Relaxed structures: amorphous Sb24As23Te53

A learned potential made each cell by melting and quenching, and set its density. DFT then relaxed only the atoms.

A cell of the glass (As19Sb19Te43), relaxed in r2SCAN-D3:
81
Lattice="13.8484 0 0 0 13.8484 0 0 0 13.8484" pbc="T T T"
Sb 10.386 11.011 0.258
Te 4.23 12.794 0.333
As 13.266 3.89 0.429
Te 4.57 7.029 0.478
Te 2.401 8.816 0.496
Te 4.938 2.607 0.942
Te 9.383 2.385 1.107
Sb 7.233 4.12 1.513
As 7.135 10.262 1.467
Sb 12.68 7.571 1.71
As 6.786 7.798 1.704
Te 9.931 8.053 1.779
Te 1.422 13.784 1.904
Te 12.717 0.987 2.209
Te 10.908 12.652 2.575
As 2.695 9.71 2.915
Te 11.9 4.967 3.027
Te 2.31 5.54 3.041
As 5.636 11.527 2.998
As 7.032 13.632 3.021
Sb 0.428 11.283 3.108
Sb 4.667 1.07 3.354
As 1.465 7.863 4.013
Te 6.243 7.241 4.225
As 0.407 4.217 4.253
Te 12.575 8.972 4.375
Sb 9.926 10.078 4.36
Sb 7.86 4.861 4.731
Te 5.018 3.386 4.872
Te 9.748 1.906 5.163
Te 10.541 5.932 5.308
Te 6.559 10.622 5.288
Sb 12.262 0.354 5.567
Te 1.158 12.486 5.691
Sb 7.411 13.349 5.689
Te 2.669 8.569 6.257
Te 13.698 5.582 6.452
Te 10.995 11.821 6.621
Te 4.722 13.629 6.59
Sb 9.007 8.489 6.661
Sb 13.582 10.308 7.04
As 2.294 6.15 7.263
Te 7.78 5.006 7.643
Sb 5.017 2.392 7.687
As 6.014 6.968 7.701
As 9.871 2.378 7.762
Te 2.125 2.734 7.892
As 11.237 8.679 8.114
Te 12.352 1.488 8.176
As 7.996 10.501 8.213
Te 1.713 0.096 8.646
Te 8.448 0.423 8.822
Te 4.057 9.561 9.235
Te 11.511 6.372 9.275
As 1.309 6.98 9.376
Te 4.924 5.549 9.654
Sb 6.733 8.711 9.667
Sb 10.214 10.567 9.771
Te 0.073 11.436 9.821
Sb 4.391 12.846 10.014
Sb 0.663 4.562 10.398
As 9.243 6.617 10.528
As 3.351 7.456 10.666
Te 4.752 1.692 10.844
Sb 7.614 2.241 10.874
Te 10.658 3.312 11.02
Te 13.668 9.096 11.4
Te 6.897 11.909 11.378
Te 0.194 1.35 11.726
Te 9.488 8.866 11.932
Te 2.542 12.17 12.076
Te 10.452 13.237 12.216
Te 2.712 4.6 12.281
As 9.756 5.272 12.558
Te 7.054 5 12.696
Te 12.947 5.992 12.727
As 11.864 2.106 13.105
Sb 7.986 0.405 13.161
Sb 5.368 10.411 13.254
As 1.523 2.672 13.603
Te 13.22 10.477 13.828

A cell of the glass (As18Sb20Te43), relaxed in r2SCAN-D3:
81
Lattice="13.8587 0 0 0 13.8587 0 0 0 13.8587" pbc="T T T"
Te 0.579 9.133 0.098
Sb 4.947 6.966 0.339
Sb 9.495 9.457 0.301
As 9.206 1.24 0.371
Te 12.118 11.928 0.729
Te 2.43 5.576 1.088
Te 1.118 1.925 1.486
Te 1.466 13.042 1.486
Te 6.721 5.102 1.595
As 7.453 10.615 1.65
Te 10.138 7.153 1.803
Te 11.042 0.368 1.964
Sb 4.677 3.266 2.104
Te 4.259 13.08 2.154
As 13.722 5.789 2.816
Sb 12.623 8.267 2.808
Te 6.586 1.307 3.063
Te 8.847 3.045 3.132
Te 6.569 8.646 3.205
Te 1.857 9.689 3.199
Te 11.829 4.052 3.385
Te 8.324 12.088 3.717
Sb 3.156 7.19 3.917
As 10.233 10.061 4.624
Te 12.69 12.236 4.561
Te 4.504 4.363 4.95
As 8.569 8.2 4.882
As 0.923 6.173 4.997
As 7.957 4.559 5.097
Te 13.823 0.846 5.174
Sb 6.081 11.013 5.211
Sb 10.363 5.85 5.433
As 1.961 3.951 5.512
Te 12.43 8.515 5.695
Sb 0.949 10.594 5.757
Te 2.904 12.838 5.811
Sb 11.069 1.474 5.858
Sb 5.563 1.615 6.281
Te 3.654 8.585 6.426
As 7.554 9.401 6.791
As 9.503 10.926 6.836
Te 12.136 3.947 6.878
Te 8.056 2.796 7.018
Te 6.956 13.098 7.328
Te 2.074 4.787 8.003
Te 6.094 5.792 7.984
Sb 1.558 0.191 8.106
Te 9.712 7.151 8.21
Te 10.974 0.357 8.418
As 3.775 6.869 8.432
As 10.885 9.566 8.354
Te 12.981 12.299 8.392
Te 4.382 2.066 8.958
Te 0.818 9.319 9.045
Te 3.218 11.919 9.304
Sb 12.837 6.33 9.381
As 12.048 3.713 9.602
Te 5.949 9.37 9.721
As 9.676 4.365 9.827
Sb 5.551 13.509 9.768
Sb 7.153 6.922 10.469
Te 9.627 10.706 10.456
Te 8.521 2.219 10.862
Te 1.276 6.094 11.073
Te 0.59 0.778 11.29
Sb 0.185 10.391 11.452
Sb 11.818 12.287 11.547
Te 4.916 5.688 11.695
Te 11.338 7.314 11.661
Sb 2.36 12.3 12.119
As 10.598 1.39 12.226
As 9.843 5.202 12.162
As 6.228 10.197 12.236
Sb 1.943 2.746 12.758
Te 4.848 2.248 12.857
Te 11.82 3.645 13.012
Te 3.751 9.792 13.095
As 7.325 8.236 13.172
Te 8.063 12.937 13.265
Sb 5.109 13.284 13.291
Sb 13.722 6.362 13.407

A cell of the glass (As19Sb19Te43), relaxed in r2SCAN-D3:
81
Lattice="13.8484 0 0 0 13.8484 0 0 0 13.8484" pbc="T T T"
Te 7.51 4.954 0.215
Te 2.692 0.586 0.319
Te 4.427 10.888 0.391
Te 10.03 11.492 0.614
Te 0.157 6.682 0.821
Te 0.24 10.633 0.786
Sb 12.46 13.164 0.78
Sb 6.721 2.269 1.116
Te 9.866 7.217 2.062
Te 5.376 13.397 2.075
Te 9.276 1.486 2.151
Te 6.186 9.705 2.342
As 11.108 10.717 2.904
As 7.366 11.974 3.026
Sb 3.708 7.016 3.071
Te 0.785 0.042 3.219
Te 12.062 3.772 3.166
Sb 12.461 6.627 3.16
Te 1.353 3.403 3.584
Te 4.284 3.298 3.658
As 9.46 9.112 3.81
Te 3.171 9.691 3.768
Te 0.374 9.476 4.359
Te 8.419 2.665 4.579
Te 10.689 12.778 4.568
Sb 3.671 0.474 4.74
Te 1.538 6.025 4.725
As 10.248 4.596 4.894
Te 5.865 6.562 4.861
As 6.622 11.849 5.4
Sb 0.043 12.187 5.367
Te 11.136 8.591 5.813
Te 6.2 0.483 6.031
As 0.317 2.026 6.242
Sb 4.18 4.591 6.296
Te 2.75 12.002 6.49
Sb 9.094 11.606 6.605
Sb 5.329 9.11 6.877
Te 8.866 7.436 6.967
Te 2.8 1.89 7.108
Te 10.967 3.453 7.167
Te 13.572 4.356 7.338
Te 6.776 3.833 7.408
Te 2.672 8.394 7.489
Te 13.022 0.267 8.033
Te 8.979 0.102 8.211
As 5.618 11.324 8.525
Te 12.648 7.3 8.674
As 0.264 10.497 8.853
Te 6.121 7.337 8.988
Te 11.47 10.766 8.963
Sb 1.514 12.91 8.955
Sb 10.079 6.339 9.293
As 7.668 10.21 9.464
As 5.897 2.638 9.602
Te 2.726 4.487 9.795
Sb 3.548 8.027 10.178
Sb 9.433 12.205 10.338
As 4.357 10.632 10.494
As 1.687 2.189 10.615
As 8.082 2.281 10.742
As 5.127 4.601 10.869
Te 12.502 3.875 10.953
As 0.835 9.579 11.024
Sb 13.683 6.478 11.216
Te 9.572 8.299 11.345
Sb 3.867 0.933 11.569
As 8.601 4.523 11.744
As 6.535 10.505 11.672
Te 13.241 13.486 11.912
Sb 12.293 9.931 12.403
Sb 1.755 11.68 12.479
Te 7.155 0.675 12.617
Te 6.757 8.026 12.611
As 4.661 3.207 12.828
Te 10.572 1.189 12.993
As 11.879 7.313 13.047
Sb 0.773 2.595 13.124
Sb 10.804 4.025 13.2
Te 3.969 8.188 13.459
Te 2.655 4.671 13.677

A cell of the glass (As18Sb20Te43), relaxed in r2SCAN-D3:
81
Lattice="13.8587 0 0 0 13.8587 0 0 0 13.8587" pbc="T T T"
Te 5.658 1.363 0.226
Te 1.38 1.348 0.757
Te 3.459 13.429 0.881
Te 11.52 2.786 1.088
Te 5.548 6.471 1.066
Te 8.652 13.163 1.061
Sb 2.137 10.403 1.227
Te 8.97 7.679 1.313
Sb 3.469 4.577 1.49
As 11.493 6.97 1.623
Te 1.188 6.198 1.659
Sb 10.255 10.891 1.894
Te 12.694 12.298 2.042
Te 6.939 4.345 2.187
Te 6.521 11.442 2.156
Te 4.03 9.417 3.063
As 0.145 10.326 3.165
Te 12.123 8.553 3.695
Te 9.143 2.214 3.771
Te 5.357 1.384 3.973
Te 1.229 2.425 3.975
Sb 2.054 7.499 4.03
As 12.892 1.022 4.258
As 12.32 4.415 4.321
Te 9.992 5.744 4.353
As 9.176 13.497 4.436
Sb 6.563 12.775 4.635
Te 6.804 5.458 4.747
Te 3.826 5.363 4.835
Te 2.188 12.375 4.853
Te 8.291 9.525 5.375
As 11.719 2.521 5.879
Te 13.718 5.876 5.926
Sb 3.449 0.941 5.961
As 0.048 13.503 6.045
Te 12.243 11.518 6.257
Sb 7.886 2.651 6.351
Sb 1.595 3.713 6.576
Sb 10.158 7.823 6.699
Te 5.896 8.929 6.663
Te 9.397 0.249 7.001
As 9.798 4.33 7.327
As 8.208 6.228 7.618
Te 1.52 9.052 7.578
Sb 3.332 11.342 7.606
Te 5.476 0.008 7.88
Te 13.336 2.522 7.996
Te 1.481 13.275 8.785
Te 2.68 5.446 8.922
Te 8.231 11.276 8.91
Sb 6.104 3.728 9.061
Sb 12.998 11.19 9.055
Te 10.66 9.243 9.442
As 10.412 3.375 9.514
Te 12.31 6.852 9.461
As 3.08 8.165 9.5
Sb 6.553 9.113 9.538
As 8.289 6.886 9.947
Te 11.363 13.414 9.866
Sb 4.418 1.589 9.996
Sb 8.199 2.119 10.246
Te 3.908 10.727 10.457
Sb 10.469 5.496 11.116
Te 6.1 5.715 11.082
As 1.411 5.48 11.243
As 2.352 12.779 11.268
As 1.522 8.032 11.445
Sb 8.365 12.341 11.623
Sb 5.625 13.561 11.831
Sb 0.619 1.775 11.867
Te 0.316 11.406 12.192
Te 3.386 4.193 12.428
Sb 12.384 13.69 12.457
As 9.31 8.568 12.722
Te 7.05 9.949 12.654
Te 8.186 3.266 12.821
Te 12.973 3.999 12.867
As 10.94 10.345 13.208
As 10.06 1.413 13.35
Te 3.285 8.461 13.337
Te 12.592 8.339 13.52

A cell of the glass (As19Sb19Te42), relaxed in r2SCAN-D3:
80
Lattice="13.7847 0 0 0 13.7847 0 0 0 13.7847" pbc="T T T"
As 13.131 0.587 0.061
Te 6.789 6.257 0.099
Sb 10.509 0.144 0.283
Te 6.636 0.534 0.435
As 4.271 5.406 0.429
Sb 13.668 7.609 0.382
Te 2.784 8.277 1.051
Te 6.692 11.633 1.214
Te 10.636 2.859 1.318
Sb 7.776 3.409 1.734
As 6.363 8.263 1.76
Te 2.24 1.945 1.932
As 10.424 10.187 1.947
Te 13.776 10.797 1.903
Sb 0.382 4.036 2.283
Te 2.567 11.819 2.48
Sb 8.892 8.089 2.743
As 4.771 4.751 2.775
As 8.782 11.823 2.812
Te 12.699 6.995 3.002
Sb 12.289 13.225 3.068
Te 7.387 1.265 3.524
As 2.497 5.377 3.548
As 3.028 7.801 3.62
As 5.453 6.979 3.744
Te 8.432 5.076 4.039
Sb 1.137 0.485 4.072
As 8.276 10.096 4.529
Te 5.673 10.326 4.468
Te 11.018 1.696 4.586
Sb 0.126 9.052 4.671
Te 13.57 2.994 5.177
Te 11.898 11.152 5.227
As 5.698 2.72 5.553
As 8.109 2.98 5.584
Te 2.226 4.577 6
Te 8.625 13.026 6.55
Te 13.001 7.185 6.655
As 6.129 0.657 6.989
Te 5.113 5.005 7.087
Te 1.599 10.407 7.148
Te 3.467 13.499 7.084
Sb 11.242 0.194 7.22
Sb 3.33 8.156 7.151
Te 5.84 9.489 7.215
Te 7.851 5.493 7.702
As 0.786 0.118 7.856
Te 9.513 8.892 7.856
Sb 12.335 9.635 7.912
Te 0.322 2.611 8.404
Te 9.999 2.424 8.548
As 6.555 1.974 8.994
Sb 8.5 11.4 9.023
Sb 3.808 2.372 9.058
Te 11.779 4.962 9.465
Te 4.424 12.165 9.521
As 3.312 7.962 9.866
Te 11.069 12.259 9.89
Te 0.361 6.34 10.101
Sb 2.12 10.356 10.179
Te 5.795 8.673 10.28
Sb 7.249 6.048 10.411
As 1.008 13.492 10.365
Sb 9.754 7.686 10.627
Te 7.197 0.051 10.709
Te 13.21 8.82 10.743
As 3.331 0.379 10.914
Te 4.029 4.575 10.858
Sb 9.856 1.107 11.082
Te 0.008 1.918 11.39
Te 8.472 3.604 11.834
Te 8.355 9.811 11.984
Sb 11.217 4.304 12.42
Te 4.07 10.77 12.523
Sb 0.339 12.098 13.003
Te 4.623 2.987 13.101
Te 10.751 10.714 13.218
Te 0.666 5.019 13.298
Te 10.556 6.781 13.522
As 2.882 12.819 13.722

A cell of the glass (As19Sb19Te43), relaxed in r2SCAN-D3:
81
Lattice="13.8484 0 0 0 13.8484 0 0 0 13.8484" pbc="T T T"
Te 12.527 13.184 0.047
As 3.241 10.561 0.243
Sb 10.596 11.11 0.195
Te 8.388 0.288 0.293
Te 2.391 8.107 0.542
Te 7.053 9.823 0.54
Te 12.753 9.136 0.626
Te 4.484 1.07 0.732
Te 11.028 3.683 0.944
As 13.584 4.447 1.311
Te 7.595 3.896 1.878
Sb 4.771 7.243 2.026
Te 3.405 4.738 2.124
Te 4.874 12.324 2.369
Te 0.633 11.231 2.744
Te 10.047 11.545 2.933
Te 1.261 1.324 3.083
Sb 5.488 2.323 3.078
Te 9.746 7.019 3.116
Sb 12.498 13.257 3.188
Te 11.073 2.556 3.485
As 13.602 3.431 3.612
Sb 11.8 8.941 3.627
Te 6.799 13.68 3.89
Te 13.833 6.839 3.954
As 3.401 8.353 4.109
As 6.431 6.542 4.398
Te 5.009 10.37 4.632
Sb 2.663 4.941 4.892
Sb 7.716 4.376 5.408
As 10.078 5.743 5.383
As 3.15 13.083 5.392
Sb 1.293 11.106 5.534
As 1.644 1.177 5.69
Te 7.319 8.645 5.727
As 4.414 6.779 5.768
Te 3.887 2.764 6.168
Te 13.057 12.928 6.156
Te 9.089 1.323 6.505
Sb 13.28 6.7 6.741
Te 11.165 9.154 6.74
Sb 9.854 11.867 6.718
Te 11.64 2.47 6.913
As 9.23 7.34 7.131
Sb 6.383 0.076 7.491
Te 0.585 4.155 7.656
Te 1.831 7.834 7.666
Te 3.629 13.38 7.944
Te 7.388 11.314 8.043
Te 7.043 5.046 8.108
Te 0.315 10.594 8.747
Sb 3.053 5.309 8.771
As 10.924 12.991 8.945
Te 11.002 5.716 9.211
As 3.845 10.326 9.238
Sb 8.615 2.975 9.258
Te 5.228 8.102 9.399
As 11.759 1.846 9.512
Te 3.047 2.576 9.957
Te 0.159 0.556 10.102
Te 6.475 1.336 10.062
Sb 13.129 4.139 10.211
As 12.733 12.068 10.354
Sb 11.405 8.215 10.506
Te 8.596 8.597 10.626
As 1.903 9.556 10.635
As 5.204 11.666 10.88
Te 9.33 12.796 10.981
Te 1.793 5.982 11.258
Te 3.188 13.148 11.641
As 3.97 7.732 11.74
Te 8.993 4.104 11.924
As 1.582 11.255 12.411
Sb 10.564 1.062 12.526
Sb 2.907 3.624 12.564
Te 5.765 5.958 12.559
As 5.135 9.91 12.622
Te 11.735 6.976 13.05
Sb 8.144 7.409 13.134
Sb 6.934 2.555 13.264
Te 0.36 2.608 13.377
